Relaxed point defects in Lu2NiCdMg (P4mm)

Each is one defect in a periodic cell, named by the atoms that it adds and removes. Nearby atoms may have rearranged, and its site needn't be the most stable one. Unless it was free, the lattice is the bulk crystal's, which may come from another functional.

One interstitial H atom (Cd4HLu8Mg4Ni4), relaxed in r2SCAN with the lattice free:
21
Lattice="-3.3266 -3.3608 0 -3.3267 0 18.9946 0.0001 -0.0001 -37.9892" pbc="T T T"
Mg -3.325 -3.359 -23.302
Lu -6.652 -3.36 -18.9
Ni -4.989 -1.68 -17.341
Lu -6.652 -3.36 -15.749
Cd -4.988 -1.68 -13.607
Lu -3.325 -3.357 -11.479
Lu -3.325 -0.002 -11.479
Ni -4.897 -1.68 -9.883
Ni -1.753 -1.68 -9.883
Lu -3.325 -3.355 -8.257
Lu -3.325 -0.004 -8.257
Cd -4.987 -1.68 -6.105
Cd -1.663 -1.68 -6.105
Mg -4.987 -1.68 -2.274
Mg -1.663 -1.68 -2.274
Lu -6.652 -3.36 0.095
Ni -4.988 -1.68 1.654
Lu -6.652 -3.36 3.246
Cd -4.989 -1.68 5.388
H -3.325 -1.68 9.138
Mg -3.325 0 14.687
